Relaxed surfaces of HfCa15Se15PbO48 (P1)

Miller indices refer to the conventional cell with roughly a = 12.8 Å, b = 13.5 Å, c = 8.1 Å, alpha = 90.2°, beta = 126.7°, gamma = 89.6°. A slab's termination, or an adsorbate's site, needn't be the most stable one. Unless it was free, the lattice is the bulk crystal's, which may come from another functional.

A (100) slab (30 Ca, 2 Hf, 96 O, 2 Pb and 30 Se atoms), relaxed in PBEsol with the first 83 atoms held:
160
Lattice="8.181 0 0 -0.0007 13.4774 0 0 0 34.5322" pbc="T T F"
O 1.307 2.851 11.826
O 5.389 7.318 11.791
O 1.236 9.614 11.845
O 3.577 10.571 12.712
Pb 1.105 12.388 12.704
O 3.641 3.948 12.765
O 7.707 6.255 12.822
Se 5.238 4.516 13.02
Se 1.138 5.712 13.042
Se 5.116 11.306 12.998
O 7.173 12.66 13.032
O 1.991 7.007 13.743
O 6.044 3.221 13.784
O 5.97 10.07 13.793
O 2.253 0.371 13.959
Ca 6.124 0.854 14.038
Ca 2.198 2.602 14.1
Ca 6.212 7.695 14.068
Ca 2.199 9.336 14.157
O 5.119 5.557 14.397
O 4.723 12.359 14.371
O 1.061 4.71 14.454
O 1.408 11.494 14.794
O 4.134 8.107 15.248
O 0.068 8.894 15.157
O 0.127 2.204 15.275
O 4.188 1.231 15.417
Ca 7.353 11.096 15.399
Hf 2.888 12.721 15.435
Ca 7.141 4.301 15.582
Ca 3.064 5.962 15.591
O 3.308 3.617 15.936
O 7.301 6.617 15.894
O 3.411 10.496 15.939
O 7.297 13.379 15.903
Se 0.018 1.141 16.604
Se 8.152 7.92 16.589
Se 4.186 9.144 16.636
Se 4.104 2.34 16.734
O 1.641 0.478 16.757
O 1.575 7.36 16.823
O 5.827 9.576 16.767
O 5.719 2.873 16.905
O 3.834 12.941 17.627
O 7.971 10.733 17.786
O 7.919 4.005 17.869
O 3.893 6.273 17.856
Se 5.473 12.429 17.943
Se 1.393 11.256 18.048
Se 1.355 4.519 18.07
Se 5.497 5.708 18.081
O 6.21 0.252 18.761
O 2.142 3.196 18.792
O 6.346 6.999 18.799
O 2.181 9.939 18.796
Ca 2.407 0.878 19.09
Ca 2.399 7.648 19.112
Ca 6.524 9.313 19.08
Ca 6.477 2.568 19.172
O 5.32 11.376 19.301
O 1.282 12.288 19.433
O 5.396 4.7 19.482
O 1.303 5.542 19.465
O 4.323 2.22 20.192
O 4.411 8.885 20.247
O 0.321 8.062 20.323
O 0.36 1.255 20.373
Ca 3.28 4.304 20.617
Ca 3.346 10.965 20.562
Ca 7.408 5.952 20.652
Ca 7.303 12.686 20.702
O 3.612 13.317 20.837
O 7.524 10.373 20.93
O 7.601 3.608 20.972
O 3.49 6.593 20.951
Se 4.297 1.21 21.597
Se 0.247 2.326 21.731
Se 4.316 7.9 21.669
Se 0.179 9.095 21.7
O 5.937 0.808 21.809
O 1.845 2.896 21.943
O 5.928 7.363 21.908
O 1.775 9.659 21.963
O 7.317 3.72 7.92
Se 0.691 4.361 7.881
Se 4.853 5.743 7.914
O 3.296 6.385 7.915
O 7.381 10.406 7.856
Se 0.735 11.088 7.871
Se 4.865 12.512 7.879
O 3.296 13.122 7.867
O 1.698 3.14 8.539
O 1.754 9.873 8.545
O 5.839 0.251 8.599
O 5.865 6.969 8.569
Ca 1.855 0.878 9.098
Ca 1.861 7.629 9.134
Ca 5.959 9.216 9.128
Ca 5.936 2.476 9.212
O 0.735 5.464 9.249
O 4.864 11.385 9.224
O 0.727 12.186 9.236
O 4.858 4.673 9.3
O 3.751 2.188 10.127
O 3.829 8.843 10.187
O 7.991 1.204 10.318
O 7.942 8.004 10.257
Ca 2.729 4.288 10.4
Ca 2.807 10.971 10.356
Ca 6.859 5.871 10.451
Ca 6.776 12.603 10.533
O 3.031 13.309 10.845
O 7.039 3.548 10.946
O 2.917 6.56 10.922
O 6.949 10.291 10.918
Se 3.769 1.201 11.551
Se 3.772 7.864 11.618
O 5.416 0.786 11.671
Se 7.892 2.267 11.681
Se 7.827 9.023 11.651
Pb 1.567 12.432 22.693
O 4.055 10.656 22.828
O 4.164 3.997 22.932
O 0.055 6.297 22.985
Se 5.612 11.368 23.043
Se 5.764 4.567 23.127
Se 1.665 5.743 23.134
O 7.674 12.665 23.28
O 2.563 7.024 23.815
O 6.453 10.102 23.8
O 2.737 0.423 23.943
O 6.595 3.272 23.877
Ca 6.614 0.898 24.27
Ca 2.733 2.639 24.305
Ca 6.74 7.776 24.27
Ca 2.736 9.352 24.339
O 5.236 12.423 24.418
O 5.67 5.61 24.51
O 1.608 4.743 24.555
O 1.903 11.486 24.727
O 0.588 8.893 25.32
Ca 7.837 11.23 25.288
Hf 3.327 12.727 25.373
O 4.679 8.282 25.523
O 0.778 2.219 25.639
Ca 7.674 4.369 25.621
Ca 3.584 5.993 25.621
O 4.65 1.236 25.699
O 3.806 3.695 26.17
O 7.72 6.643 26.161
O 3.863 10.715 26.203
O 7.771 13.406 26.163
O 6.443 9.981 26.702
O 2.198 0.186 26.823
O 2.111 7.21 26.803
Se 0.569 7.888 26.757
Se 4.866 9.446 26.833
Se 0.664 1.027 26.872
Se 4.729 2.471 26.948
O 6.322 3.011 26.863

A (100) slab (30 Ca, 2 Hf, 96 O, 2 Pb and 30 Se atoms), relaxed in PBEsol with the first 81 atoms held:
160
Lattice="8.181 0 0 -0.0007 13.4774 0 0 0 34.3961" pbc="T T F"
O 3.834 12.941 12.433
O 7.971 10.733 12.592
O 7.919 4.005 12.675
O 3.893 6.273 12.662
Se 5.473 12.429 12.749
Se 1.355 4.519 12.876
Se 5.497 5.708 12.887
Se 1.393 11.256 12.854
O 6.21 0.252 13.567
O 2.142 3.196 13.598
O 6.346 6.999 13.605
O 2.181 9.939 13.602
Ca 2.407 0.878 13.896
Ca 2.399 7.648 13.918
Ca 6.524 9.313 13.886
Ca 6.477 2.568 13.978
O 5.32 11.376 14.107
O 1.282 12.288 14.239
O 5.396 4.7 14.288
O 1.303 5.542 14.271
O 4.323 2.22 14.998
O 0.321 8.062 15.128
O 4.411 8.885 15.053
O 0.36 1.255 15.179
Ca 3.28 4.304 15.423
Ca 3.346 10.965 15.367
Ca 7.408 5.952 15.458
Ca 7.303 12.686 15.508
O 3.612 13.317 15.642
O 7.524 10.373 15.736
O 7.601 3.608 15.778
O 3.49 6.593 15.757
Se 4.297 1.21 16.403
Se 0.247 2.326 16.537
Se 4.316 7.9 16.475
Se 0.179 9.095 16.506
O 5.937 0.808 16.615
O 1.845 2.896 16.749
O 5.928 7.363 16.714
O 1.775 9.659 16.769
O 4.115 10.616 17.636
Pb 1.644 12.434 17.627
O 4.18 3.993 17.688
O 0.065 6.3 17.745
Se 5.776 4.561 17.943
Se 5.655 11.351 17.922
Se 1.677 5.757 17.966
O 7.712 12.705 17.955
O 6.582 3.267 18.707
O 2.529 7.053 18.667
O 6.508 10.115 18.717
O 2.792 0.417 18.882
Ca 6.662 0.899 18.961
Ca 2.737 2.648 19.023
Ca 6.751 7.74 18.992
Ca 2.738 9.382 19.08
O 5.658 5.602 19.32
O 5.261 12.405 19.294
O 1.6 4.756 19.377
O 1.946 11.54 19.717
O 0.606 8.94 20.08
O 0.666 2.249 20.198
O 4.672 8.153 20.171
O 4.727 1.276 20.34
Ca 7.891 11.141 20.323
Hf 3.426 12.767 20.359
Ca 7.679 4.347 20.506
Ca 3.603 6.007 20.514
O 7.84 6.662 20.817
O 7.835 13.425 20.826
O 3.847 3.663 20.859
O 3.95 10.541 20.863
Se 0.556 1.187 21.528
Se 0.509 7.965 21.512
Se 4.725 9.189 21.56
O 2.18 0.524 21.681
Se 4.643 2.385 21.658
O 2.114 7.406 21.747
O 6.366 9.621 21.69
O 6.258 2.918 21.828
O 4.373 12.986 22.551
Pb 1.002 12.417 7.403
O 3.531 10.371 7.626
O 3.616 3.8 7.762
Se 5.182 4.412 7.771
Se 1.073 5.836 7.782
O 7.707 6.499 7.789
Se 5.001 11.183 7.787
O 7.223 12.654 8.171
O 2.107 7.03 8.45
O 6.149 3.163 8.453
O 5.997 10.012 8.533
O 2.211 0.377 8.667
Ca 6.162 0.853 9.023
Ca 6.266 7.734 9.035
Ca 2.229 2.583 9.051
O 5.195 5.51 9.139
Ca 2.262 9.261 9.141
O 1.072 4.733 9.151
O 4.664 12.31 9.167
O 1.453 11.456 9.501
O 0.065 8.904 10.01
O 0.105 2.209 10.118
O 4.162 8.062 10.133
Ca 7.366 11.171 10.082
Hf 2.852 12.728 10.147
O 4.125 1.264 10.203
Ca 7.159 4.328 10.292
Ca 3.097 5.935 10.313
O 3.298 3.628 10.837
O 7.324 6.623 10.796
O 3.397 10.441 10.836
O 7.282 13.41 10.859
Se 0.011 7.939 11.449
O 1.659 0.504 11.54
Se 0.042 1.18 11.483
Se 4.213 9.11 11.521
Se 4.118 2.328 11.572
O 1.628 7.388 11.599
O 5.851 9.555 11.578
O 5.741 2.841 11.67
O 0.276 4.059 22.82
O 4.387 6.297 22.815
O 0.311 10.832 22.78
Se 5.997 12.442 22.787
Se 1.896 4.577 22.943
Se 5.998 5.737 22.946
Se 1.943 11.306 22.918
O 6.771 0.275 23.561
O 2.731 3.263 23.641
O 6.866 7.027 23.647
O 2.749 9.988 23.641
Ca 2.969 0.967 24.115
Ca 7.031 2.578 24.132
Ca 2.927 7.716 24.125
Ca 7.041 9.327 24.075
O 5.869 11.424 24.183
O 5.941 4.719 24.348
O 1.866 5.588 24.349
O 1.911 12.337 24.318
O 0.855 1.368 25.244
O 4.936 2.181 25.281
O 0.83 8.123 25.298
O 4.96 8.917 25.308
Ca 7.917 12.676 25.289
Ca 3.818 4.36 25.405
Ca 7.916 5.937 25.413
Ca 3.835 11.065 25.397
O 8.016 10.459 25.936
O 3.985 13.321 25.947
O 8.044 3.678 25.997
O 3.932 6.606 26
O 6.544 0.445 26.586
Se 4.981 1.065 26.632
Se 0.868 2.44 26.639
O 2.423 3.081 26.645
Se 0.827 9.243 26.644
O 6.494 7.144 26.682
Se 4.952 7.815 26.673
O 2.385 9.878 26.652
